Relaxed structures: CoLu on amorphous Al2O3

The learned potential PET-MAD made the oxide and the electrode by melting and quenching. DFT then relaxed the atoms toward forces of 0.1 eV/Å.

A periodic stack of oxide and electrode (Al58Co30Lu29O87), relaxed in r2SCAN:
204
Lattice="10.5 0 0 0 10.5 0 0 0 25.6594" pbc="T T T"
Al 10.149 3.142 0.279
O 7.257 5.665 0.518
Al 0.264 6.207 0.662
O 9.253 1.751 1.026
O 1.433 3.046 1.035
O 1.951 6.194 0.955
O 4.251 4.502 1.204
O 10.009 4.709 1.245
O 4.646 1.573 1.261
O 6.742 3.318 1.318
O 2.603 9.254 1.298
O 6.834 0.015 1.444
Al 7.472 1.663 1.361
Al 10.09 0.241 1.521
Al 5.062 10.218 1.506
O 0.135 7.735 1.648
Al 7.395 8.825 1.652
O 5.636 8.419 1.84
Al 5.103 3.11 1.984
Al 2.966 5.341 2.077
O 1.06 0.822 2.201
Al 1.907 7.895 2.169
Al 7.252 5.726 2.304
O 7.981 7.323 2.54
O 8.965 9.637 2.51
Al 1.575 2.563 2.798
O 3.262 6.934 2.846
Al 2.463 10.469 2.936
Al 9.806 4.492 3.004
Al 4.891 7.51 3.147
Al 9.58 7.752 3.093
O 4.239 10.211 3.107
O 7.769 1.742 3.19
O 8.092 4.481 3.265
O 5.776 5.955 3.255
O 2.399 4.257 3.363
O 0.04 3.031 3.644
O 10.28 6.05 3.57
O 5.51 3.278 3.689
O 1.585 9.085 3.697
Al 8.188 0.18 3.926
O 2.574 1.562 3.89
Al 7.388 3.134 4.321
Al 5.413 4.789 4.601
O 6.756 10.108 4.587
O 9.813 0.278 4.662
Al 5.054 10.013 4.7
O 9.883 8.083 4.816
O 4.819 8.24 4.751
Al 10.105 1.987 5.06
Al 0.458 9.441 5.119
Al 2.535 4.735 5.155
O 4.053 5.672 5.249
Al 10.282 6.402 5.316
O 8.52 2.482 5.581
O 6.736 4.316 5.617
Al 2.75 1.699 5.687
O 4.021 0.394 5.853
O 1.192 5.549 5.897
O 0.991 1.76 6.059
O 3.166 3.37 6.058
Al 4.688 7.127 6.096
O 9.072 5.779 6.332
O 6.224 6.701 6.793
O 0.974 9.42 6.766
Al 7.44 5.407 6.991
O 3.778 7.572 7.461
Al 4.295 0.267 7.697
Lu 7.607 2.414 7.691
Lu 0.476 0.808 7.992
Lu 10.4 5.022 8.013
Lu 3.384 3.641 8.295
Lu 2.053 8.335 8.393
Co 6.499 0.011 8.827
Lu 5.468 7.179 8.882
Co 5.199 1.864 9.153
Co 2.753 1.139 9.258
Co 6.028 3.946 9.337
Co 8.094 4.737 9.256
Co 8.616 0.688 9.439
Lu 9.243 8.399 9.396
Co 1.841 5.798 9.987
Co 8.963 2.81 10.287
Co 1.14 10.265 10.301
Co 6.917 9.347 10.661
Lu 4.173 9.832 10.697
Lu 1.19 3.023 10.848
Co 7.199 6.144 10.793
Co 3.431 7.142 11.044
Co 3.852 2.06 11.08
Lu 6.634 1.621 11.348
Lu 4.588 4.722 11.493
Lu 9.867 5.742 11.462
Co 7.477 4.087 11.63
Co 5.636 7.594 11.554
Co 8.278 7.929 11.691
Lu 9.465 0.204 11.886
Co 2.136 0.765 12.055
Co 1.976 5.708 12.299
Lu 1.257 8.459 12.342
Co 6.451 9.707 12.894
Co 3.296 2.642 13.21
Lu 9.088 3.23 13.56
Co 1.286 3.849 13.566
Lu 7.054 5.859 13.652
Lu 4.144 7.594 13.754
Lu 4.183 0.305 13.986
Co 3.341 4.755 13.977
Co 7.689 0.772 14.099
Lu 8.476 8.488 14.105
Lu 5.906 2.938 14.295
Lu 1.06 1.113 14.554
Lu 0.846 6.166 15.008
Co 0.216 8.892 15.249
Co 2.335 9.277 15.297
Co 4.723 5.703 15.4
Co 9.276 0.1 15.593
Co 6.261 7.433 15.805
Co 8.922 5.009 16.109
Lu 3.133 3.286 16.176
Lu 6.563 10.188 16.222
Co 3.228 0.425 16.678
Lu 9.129 2.374 16.825
Lu 6.512 4.869 16.918
Lu 8.893 7.588 16.947
Lu 3.959 8.015 16.969
Lu 0.864 10.035 17.564
O 2.879 3.675 18.313
Al 8.879 4.947 18.471
Al 2.246 2.06 18.828
O 8.621 1.975 18.958
O 7.126 5.132 19.006
O 3.95 8.472 19.103
O 9.52 8.01 19.196
O 6.918 9.974 19.166
Al 2.644 5.029 19.331
O 0.666 2.819 19.404
O 1.746 6.625 19.461
O 4.184 5.809 19.612
O 0.69 0.214 19.695
Al 5.405 9.159 19.742
Al 7.324 1.149 19.783
Al 5.897 5.909 19.941
Al 8.291 9.038 19.936
Al 10.023 1.542 20.03
O 9.882 5.253 19.961
Al 0.1 6.881 20.114
Al 3.129 7.466 20.308
O 6.209 7.637 20.297
O 6.067 1.997 20.53
O 2.973 1.456 20.555
O 8.748 0.199 20.757
Al 1.935 0.062 20.936
Al 0.303 3.971 20.885
O 2.025 4.483 20.988
O 2.185 8.805 21.103
O 4.922 10.136 21.126
Al 4.574 1.681 21.377
O 10.095 2.48 21.553
O 6.356 5.541 21.648
O 8.14 8.426 21.581
O 3.546 6.672 21.876
O 0.23 7.171 21.914
O 4.499 3.548 21.956
Al 3.296 4.876 22.134
Al 6.815 7.286 22.054
Al 6.174 3.973 22.448
Al 8.719 9.932 22.43
O 1.153 0.009 22.547
O 10.043 4.676 22.611
Al 1.187 8.624 22.611
O 7.568 2.894 22.665
Al 5.429 9.901 22.781
O 5.484 8.137 23.034
Al 9.432 3.054 23.119
Al 9.645 6.295 23.119
O 7.111 10.289 23.093
O 4.863 1.084 23.165
O 9.935 9.026 23.401
O 9.181 1.04 23.5
O 7.853 6.66 23.481
Al 7.426 1.417 23.627
Al 3.922 7.132 23.591
O 3.183 5.339 23.847
O 2.564 8.392 23.957
Al 0.36 0.572 24.089
O 5.941 4.274 24.235
O 0.516 2.5 24.392
O 3.73 2.903 24.843
O 8.817 3.618 24.818
O 10.18 6.828 24.791
O 2.045 0.621 24.932
Al 4.858 1.471 24.99
Al 4.36 4.728 25.013
O 5.021 6.589 24.96
Al 6.805 6.921 24.969
Al 9.511 8.507 25.041
O 6.679 1.755 25.143
Al 2.13 2.361 25.218
Al 2.882 9.615 25.258
Al 7.22 4.016 25.414
O 4.579 10.147 25.354
O 7.834 8.312 25.626
O 10.273 10.001 25.608

A periodic stack of oxide and electrode (Al58Co30Lu29O87), relaxed in r2SCAN:
204
Lattice="10.5 0 0 0 10.5 0 0 0 26.9354" pbc="T T T"
O 1.23 2.042 0.009
O 6.86 8.644 0.051
Al 8.709 8.693 0.057
O 9.016 4.362 0.342
O 6.248 3.585 0.35
O 3.938 1.443 0.542
Al 5.679 1.922 0.56
Al 2.91 5.851 0.626
O 6.437 6.083 0.6
Al 0.295 0.613 0.735
Al 3.473 10.189 0.788
O 1.648 9.925 0.862
Al 2.671 2.582 1.011
O 1.051 6.092 1.125
Al 1.103 7.979 1.112
Al 5.753 7.659 1.32
O 3.228 4.184 1.449
Al 7.491 4.809 1.35
Al 10.154 5.137 1.517
O 9.742 8.325 1.512
O 4.892 9.479 1.627
O 4.151 6.797 1.726
O 10.205 1.369 2.23
O 6.054 1.505 2.241
O 8.731 5.915 2.251
O 7.922 10.122 2.648
O 2.38 2.194 2.704
O 0.327 4.107 2.744
O 1.913 8.108 2.726
Al 6.13 10.232 2.712
O 6.676 7.91 2.843
O 7.192 4.194 3
Al 8.594 8.478 3.002
Al 0.731 2.457 3.327
Al 3.274 7.029 3.252
Al 3.189 3.744 3.412
Al 9.127 0.699 3.501
Al 6.441 2.7 3.492
O 2.673 5.451 3.681
Al 8.189 5.645 3.963
O 9.91 9.598 4.013
Al 0.881 8.583 4.067
O 4.78 3.102 4.242
O 7.874 1.825 4.261
Al 0.889 5.169 4.263
O 5.65 9.894 4.332
O 8.646 7.413 4.42
O 4.159 7.755 4.611
Al 6.027 7.812 4.576
O 0.184 1.467 4.742
O 1.691 3.541 4.712
O 0.928 6.973 4.843
O 9.65 4.979 4.854
O 6.566 6.022 4.913
O 1.745 9.581 5.201
Al 3.224 8.797 5.809
Al 1.286 2.401 6.037
Al 4.739 2.713 6.047
Al 5.889 10.161 6.042
Al 0.012 10.427 6.01
Al 7.867 1.979 6.065
O 6.905 8.63 6.051
O 6.103 1.457 6.245
Al 8.472 7.783 6.191
O 3.119 2.171 6.494
O 7.951 3.709 6.474
Al 6.789 5.14 6.482
Al 0.866 7.367 6.616
O 10.042 8.631 6.614
O 8.989 0.79 6.676
Al 9.542 4.771 6.658
O 4.398 9.641 6.785
O 5.336 4.161 6.887
O 8.245 6.167 6.936
O 0.113 3.332 7.027
O 1.086 0.894 7.124
O 2.466 7.861 7.103
O 0.399 5.845 7.253
Al 2.673 1.288 8.094
Lu 10.144 1.911 8.621
Lu 3.787 8.629 8.764
Lu 1.481 5.078 8.976
Lu 5.165 4.206 9.091
Co 2.276 2.702 10.086
Co 2.234 0.401 10.236
Co 4.188 6.357 10.239
Lu 0.235 9.033 10.189
Lu 4.729 1.233 10.539
Co 9.983 4.075 10.655
Lu 7.026 6.886 10.719
Co 2.091 6.998 10.796
Co 10.365 6.434 10.858
Lu 7.702 10.249 10.865
Co 3.704 4.351 11.212
Co 2.939 9.011 11.223
Co 5.226 9.136 11.267
Lu 7.646 3.081 11.84
Lu 0.316 1.578 11.905
Co 5.804 4.976 11.89
Co 2.954 2.428 12.247
Lu 1.379 4.813 12.466
Co 9.039 5.357 12.496
Co 9.055 7.754 12.464
Co 6.195 1.049 12.772
Lu 4.305 7.01 12.835
Co 9.128 10.053 13.107
Lu 1.095 8.257 13.176
Lu 3.621 0.127 13.392
Lu 6.636 9.159 13.793
Lu 4.83 3.488 13.958
Co 8.094 1.331 14.177
Co 1.998 2.649 14.249
Lu 7.181 5.967 14.305
Co 10.046 6.304 14.416
Lu 9.773 3.551 14.625
Co 9.196 8.371 14.782
Lu 0.388 0.485 14.934
Co 6.041 1.219 15.226
Co 2.623 9.07 15.339
Lu 2.464 6.094 15.4
Co 4.832 7.61 15.495
Co 4.877 9.843 15.784
Co 0.624 8.178 15.979
Co 5.101 5.49 16.2
Co 1.776 3.715 16.26
Lu 8.157 10.435 16.615
Lu 2.935 1.145 16.711
Co 4.124 3.549 16.761
Lu 7.1 3.501 16.759
Lu 10.191 5.869 17.22
Co 0.679 10.12 17.244
Co 5.498 1.676 17.395
Lu 6.62 7.418 17.64
Lu 0.067 2.426 17.804
Lu 3.214 8.547 17.758
Co 5.727 9.972 17.89
Lu 2.71 5.144 18.436
Al 4.836 3.033 19.203
O 0.707 5.513 19.167
Al 10.4 0.144 19.439
Lu 7.07 0.864 19.772
O 6.496 7.342 19.842
O 0.228 1.955 19.937
O 3.512 8.368 19.898
Al 5.319 8.752 19.983
O 3.774 4.277 20.105
O 8.855 10.226 20.285
O 0.608 9.321 20.439
O 5.556 2.265 20.623
Al 0.282 6.054 20.743
O 9.37 7.082 20.797
Al 2.137 8.683 20.883
Al 7.554 6.965 21.202
Al 9.483 8.892 21.31
O 1.68 7.023 21.449
Al 0.398 2.746 21.496
Al 3.361 4.062 21.747
O 5.396 9.13 21.736
O 0.139 4.609 21.863
O 2.145 2.775 22.003
O 7.05 0.742 22.091
O 7.059 5.612 22.095
O 7.924 8.427 22.177
O 2.535 9.671 22.324
Al 5.711 1.996 22.352
O 9.842 1.994 22.616
O 4.485 3.295 22.881
O 10.294 9.156 22.941
Al 6.919 9.637 22.905
Al 4.268 9.48 23.025
O 4.42 0.831 23.109
O 3.099 5.266 23.072
Al 2.272 6.78 23.093
O 7.056 2.899 23.182
Al 8.299 1.609 23.256
Al 3.128 1.988 23.352
Al 1.196 10.124 23.416
Al 7.11 4.634 23.463
Al 10.35 4.987 23.588
O 0.649 6.56 23.869
O 3.401 7.897 23.892
O 1.639 1.173 24.08
O 8.057 0.037 24.198
O 5.722 9.289 24.195
O 8.702 4.901 24.273
Al 4.043 4.46 24.404
Al 10.356 8.098 24.403
O 5.813 4.831 24.69
O 3.055 3.031 24.879
O 0.389 3.9 24.927
O 1.267 9.118 24.905
O 8.706 2.269 25.237
Al 1.412 2.508 25.237
Al 2.804 8.459 25.46
Al 9.212 3.849 25.623
O 9.291 7.804 25.669
Al 8.148 0.759 25.784
Al 5.783 9.625 25.896
O 3.855 5.321 26.085
O 3.994 9.587 26.115
O 6.448 0.753 26.383
Al 5.577 5.019 26.434
O 2.391 7.514 26.823
O 9.315 10.453 26.839

A periodic stack of oxide and electrode (Al58Co30Lu29O87), relaxed in r2SCAN:
204
Lattice="10.5 0 0 0 10.5 0 0 0 26.4825" pbc="T T T"
O 6.382 10.313 0.055
O 7.211 3.782 0.178
Al 5.51 3.841 0.34
O 7.887 8.04 0.38
O 0.754 1.581 0.584
O 4.765 8.204 0.694
Al 0.988 3.344 0.854
Al 2.974 5.219 1.021
Al 6.07 1.145 1.057
O 0.75 9.483 1.071
Al 8.249 3.397 1.505
O 1.694 6.347 1.62
O 2.574 3.564 1.736
Al 0.565 7.738 1.715
O 10.016 3.84 1.781
O 7.683 1.66 1.855
Al 1.024 0.478 1.998
O 5.208 3.801 2.134
Al 7.979 7.677 2.092
Al 4.822 7.604 2.289
O 5.007 1.161 2.511
O 3.901 6.106 2.507
O 6.439 6.849 2.472
O 9.521 6.902 2.487
Al 3.78 2.604 2.647
O 2.562 0.865 2.745
O 7.875 4.64 2.727
Al 6.16 5.1 2.903
Al 8.377 0.485 3.015
O 7.872 9.224 3.002
O 10.149 0.624 3.068
Al 9.701 5.153 3.172
Al 2.283 6.382 3.349
Al 3.976 0.039 3.437
O 1.477 8.039 3.419
O 4.479 8.803 3.572
O 0.845 5.43 3.985
O 3.403 2.949 4.397
O 5.97 5.125 4.632
O 8.301 0.885 4.769
Al 8.034 8.75 4.811
Al 10.172 0.526 4.928
O 9.088 4.601 4.92
O 9.707 9.23 4.906
O 3.05 5.995 5.025
Al 0.863 8.644 4.962
O 4.161 0.455 5.148
O 0.267 2.228 5.174
Al 1.926 2.8 5.442
Al 7.577 5.405 5.409
O 7.883 7.108 5.354
Al 4.869 8.725 5.407
O 6.505 9.477 5.427
O 1.327 10.32 5.379
Al 1.418 5.845 5.712
Al 4.396 2.225 5.813
Al 4.618 5.543 5.765
Al 9.962 3.555 6.011
O 0.731 7.372 6.168
O 3.312 8.823 6.223
Al 7.252 0.536 6.276
O 6.1 1.999 6.284
O 1.185 4.216 6.342
O 5.197 7.141 6.324
Al 2.781 0.022 6.468
O 2.786 1.885 6.669
O 4.601 4.002 6.693
O 7.209 4.872 7.032
Al 6.159 3.378 7.541
Lu 7.067 7.588 7.59
O 9.572 3.342 7.668
Co 8.216 9.837 8.135
Lu 0.113 8.12 8.178
Lu 3.681 8.107 8.276
Lu 1.088 4.252 8.73
Lu 8.321 4.659 8.942
Lu 9.148 1.551 8.992
Lu 5.944 0.298 9.125
Lu 4.303 4.646 9.622
Co 1.914 6.601 9.592
Lu 2.374 0.992 9.679
Co 5.92 8.173 9.902
Co 6.507 2.919 9.952
Co 0.397 2.821 10.733
Lu 8.31 8.972 10.679
Co 4.529 2.068 10.926
Co 4.22 7.126 10.875
Co 2.559 3.249 11.181
Co 7.552 1.36 11.348
Lu 10.159 6.171 11.275
Co 8.719 3.396 11.41
Lu 6.748 5.917 11.442
Co 2.547 5.626 11.506
Lu 1.972 8.542 11.696
Lu 10.211 0.717 12.132
Lu 5.345 9.702 12.213
Co 9.845 8.466 12.874
Lu 6.028 2.897 13.004
Lu 0.632 3.858 13.216
Co 3.383 4.019 13.24
Co 7.574 7.705 13.211
Lu 2.838 1.312 13.351
Co 8.274 4.598 13.373
Co 1.647 6.551 13.426
Lu 4.369 6.601 13.533
Co 8.635 2.309 13.953
Lu 8.151 10.125 14.328
Co 0.806 9.464 14.414
Co 3.291 9.038 14.478
Co 6.77 5.895 14.693
Lu 9.716 6.447 14.69
Co 0.207 1.188 14.828
Co 5.53 8.619 14.95
Co 4.891 0.363 15.009
Co 2.515 5.138 15.163
Co 6.711 1.714 15.415
Co 1.736 7.541 15.503
Co 1.488 3.006 15.583
Co 7.474 3.843 15.556
Co 9.766 3.818 15.597
Co 7.534 7.849 15.739
Lu 4.485 3.35 15.81
Lu 2.379 0.205 16.337
Lu 4.137 7.17 16.725
Lu 9.966 8.774 16.846
Lu 9.201 1.868 17.038
Lu 6.386 9.949 17.13
Lu 0.951 5.176 17.352
Lu 7.977 5.782 17.428
O 3.982 7.504 19.04
O 9.188 2.516 19.204
O 2.119 4.926 19.337
O 5.749 9.954 19.284
O 7.367 5.07 19.42
Al 2.658 6.549 19.711
O 1.173 7.553 19.682
Al 7.82 3.39 19.77
Al 9.951 6.728 19.937
O 1.266 2.118 20.009
O 6.325 2.404 20.002
Al 4.496 8.929 19.978
O 2.978 9.973 20.048
Al 6.539 0.639 20.317
O 0.117 10.299 20.267
Al 10.088 1.559 20.412
O 3.619 2.563 20.379
O 8.855 8.022 20.417
Al 1.417 9.142 20.359
Al 2.105 3.607 20.457
O 8.237 0.523 20.649
Al 2.615 1.107 20.646
Al 5.088 3.308 20.899
O 5.162 5.083 20.959
Al 9.133 9.574 21.034
Al 6.957 5.404 21.113
O 2.894 6.486 21.49
O 7.818 3.867 21.568
O 4.852 8.347 21.64
O 10.374 6.21 21.709
O 5.657 0.436 21.839
O 10.175 2.289 22.087
Al 4.633 6.518 22.075
O 1.368 8.69 22.08
O 2.021 0.785 22.286
O 2.147 3.704 22.277
Al 1.404 6.945 22.342
O 6.588 6.529 22.405
O 5.083 3.078 22.698
O 9.573 9.898 22.731
Al 8.763 3.021 22.87
Al 5.171 9.566 23.067
Al 5.949 1.608 23.162
Al 1.344 2.232 23.18
Al 0.848 10.07 23.171
Al 3.587 3.898 23.392
Al 9.793 5.855 23.391
O 7.715 1.618 23.538
O 4.165 5.603 23.637
O 6.979 9.264 23.611
Al 7.16 7.477 23.748
O 9.304 4.301 23.865
O 0.951 6.285 23.933
Al 8.398 10.434 23.949
O 4.153 8.548 24.146
O 4.922 0.615 24.153
O 8.833 7.196 24.201
O 0.562 1.094 24.305
O 2.902 2.625 24.419
O 1.218 9.18 24.683
O 6.104 7.217 25.13
Al 4.418 6.59 25.166
Al 3.817 1.356 25.316
Al 2.866 8.914 25.283
O 9.295 9.926 25.409
Al 1.246 6.285 25.669
O 2.794 7.152 25.747
Al 9.25 8.174 25.705
Al 0.73 0.114 25.83
O 2.807 0.077 25.951
O 1.555 4.649 26.238
Al 6.235 8.616 26.348
O 4.413 5.155 26.354
O 4.932 2.187 26.477
O 0.005 7.248 26.453

A periodic stack of oxide and electrode (Al58Co30Lu29O87), relaxed in r2SCAN:
204
Lattice="10.5 0 0 0 10.5 0 0 0 26.5238" pbc="T T T"
O 7.057 2.208 0.134
Al 1.943 5.964 0.303
O 5.676 8.064 0.299
O 7.9 10.021 0.272
O 4.849 0.562 0.382
Al 9.114 5.646 0.362
Al 4.374 9.322 0.496
Al 6.625 0.653 0.735
Al 3.725 1.941 0.805
O 8.431 4.055 0.875
O 0.279 5.42 0.903
O 8.23 6.939 0.976
O 2.04 7.581 1.001
Al 9.685 9.986 0.997
O 1.073 9.945 1.078
O 9.893 1.325 1.155
Al 6.432 3.71 1.195
O 4.686 3.29 1.46
Al 6.645 7.056 1.53
Al 1.225 1.111 1.606
O 2.489 4.933 1.778
Al 9.007 2.677 1.878
O 5.924 5.433 1.873
O 3.726 9.438 2.164
O 2.794 1.746 2.331
Al 4.183 5.114 2.326
O 6.308 10.451 2.405
Al 0.882 4.734 2.492
Al 2.632 8.061 2.547
O 7.387 2.555 2.612
O 9.21 9.477 2.684
O 10.44 3.232 2.865
O 3.983 6.903 2.951
O 6.731 7.961 3.108
Al 7.573 9.586 3.345
O 0.708 0.716 3.432
Al 4.75 10.274 3.373
Al 3.522 2.605 3.71
O 1.319 8.38 3.72
Al 0.038 9.662 3.885
O 4.836 1.436 3.999
O 4.041 4.344 3.952
Al 5.28 7.518 4.033
Al 6.602 1.932 4.083
O 1.004 5.345 4.122
Al 0.549 2.211 4.321
O 7.575 0.457 4.567
O 2.104 2.93 4.698
O 4.779 9.079 4.657
O 6.343 3.5 4.823
O 8.817 4.668 5.241
Al 5.187 4.679 5.449
Al 10.313 5.358 5.447
O 5.513 6.484 5.404
Al 1.488 7.727 5.383
O 9.674 9.615 5.444
Al 2.411 4.675 5.472
O 2.682 6.519 5.75
O 10.137 1.887 5.773
O 10.454 7.047 5.946
Al 8.7 0.699 6.061
Al 7.618 3.805 6.054
O 2.131 9.166 6.167
O 3.837 4.248 6.503
O 7.682 2.159 6.566
O 0.908 4.422 6.571
Lu 3.97 8.098 6.715
O 7.845 7.739 6.823
Al 9.524 8.361 6.873
O 6.467 4.809 6.959
Al 6.521 6.622 7.174
Al 0.419 2.571 7.36
O 1.707 1.242 7.478
Al 1.612 9.899 7.741
O 8.36 10.486 7.684
Lu 0.932 5.97 8.42
Lu 4.669 4.721 8.496
Lu 7.471 1.878 8.709
Lu 7.312 8.813 8.779
Co 4.924 7.335 8.893
Co 0.211 8.324 8.982
Lu 2.75 1.815 9.303
Co 2.613 8.203 9.316
Co 10.139 2.798 9.595
Lu 9.791 10.459 9.662
Co 8.926 4.717 9.859
Co 9.187 7.042 10.208
Co 3.219 6.272 10.353
Co 1.924 10.094 10.54
Co 6.926 3.857 10.651
Lu 4.66 9.604 10.652
Co 7.165 0.094 10.94
Co 5.734 1.87 10.947
Co 4.43 3.73 10.883
Lu 6.097 6.399 10.982
Lu 1.253 4.261 11.088
Co 0.809 1.58 11.19
Lu 0.923 7.785 11.683
Lu 8.637 2.134 11.865
Co 3.679 5.176 12.4
Co 3.549 7.517 12.389
Lu 3.081 2.128 12.64
Lu 8.948 5.321 12.585
Lu 8.105 8.648 12.669
Co 2.879 9.811 12.678
Lu 6.132 3.757 13.364
Lu 6.025 0.549 13.502
Lu 0.263 0.255 13.633
Co 0.036 3.188 13.562
Lu 1.523 5.444 14.008
Co 10.044 7.285 14.033
Co 4.634 8.947 13.992
Co 3.768 4.146 14.465
Lu 5.016 6.476 14.706
Co 3.089 0.307 14.751
Co 8.568 2.589 14.822
Co 7.641 6.615 14.794
Lu 2.184 8.248 15.123
Co 4.26 2.116 15.198
Co 6.722 8.74 15.194
Co 7.717 0.425 15.635
Co 6.349 2.337 15.829
Lu 1.449 2.672 15.794
Lu 9.477 5.125 15.947
Co 6.789 4.62 15.981
Co 1.27 10.496 16.035
Lu 9.463 8.678 16.145
Co 9.802 1.026 16.156
Lu 5.017 10.295 16.64
Lu 4.271 4.016 17.199
Lu 6.997 6.786 17.485
Lu 8.112 2.736 17.771
O 9.166 7.143 17.764
Al 0.608 4.244 18.368
Lu 0.872 0.4 18.567
Al 10.081 7.257 19.236
O 3.886 4.039 19.393
O 0.793 5.87 19.473
O 0.412 8.827 19.524
O 2.595 1.145 19.599
O 9.574 0.721 19.836
O 0.751 2.974 19.758
O 6.59 5.876 20.026
O 8.367 3.401 20.098
Al 2.699 2.848 20.22
Al 4.918 5.091 20.379
O 8.726 7.968 20.405
Al 9.748 2.356 20.502
Al 3.82 0.361 20.639
O 2.99 9.137 20.636
Al 2.076 5.822 20.79
Al 9.239 9.733 20.775
O 3.83 6.439 20.87
Al 7.436 4.532 21.05
Al 1.354 8.724 21.025
Al 7.303 7.175 21.105
O 3.871 2.048 21.466
O 5.823 3.97 21.54
O 2.266 4.161 21.456
Al 4.198 8.16 21.606
O 1.273 7.107 21.725
O 6.04 8.192 21.712
O 0.195 9.71 21.934
O 7.943 10.288 21.872
O 4.597 10.115 22.11
O 7.893 5.883 22.235
O 9.628 2.176 22.251
Al 6.308 9.961 22.509
Al 5.164 2.576 22.561
O 6.487 1.449 23.007
Al 8.291 1.238 23.185
Al 2.604 3.922 23.187
O 3.387 8.202 23.23
O 10.267 5.093 23.285
Al 0.883 6.507 23.434
Al 10.158 3.337 23.534
O 2.458 5.631 23.506
O 9.991 7.667 23.604
Al 10.386 9.447 23.644
O 4.29 3.657 23.786
Al 8.758 6.302 23.798
O 1.354 2.803 23.934
Al 3.956 9.783 23.96
O 3.501 0.929 24.173
O 5.75 9.405 24.242
O 8.91 10.298 24.188
O 8.734 2.658 24.414
O 5.055 6.508 24.395
Al 3.248 6.923 24.53
O 7.699 7.644 24.677
O 1.15 10.126 24.681
Al 1.952 1.263 24.804
Al 6.006 7.821 25.009
Al 4.813 4.851 25.05
O 8.677 5.218 25.226
O 1.503 7.138 25.16
Al 8.466 9.063 25.418
Al 7.833 3.562 25.621
O 3.353 8.946 25.651
O 6.23 4.35 25.889
O 3.411 5.536 25.922
Al 1.383 8.786 26.167
O 10.001 8.757 26.202
O 2.138 1.744 26.519
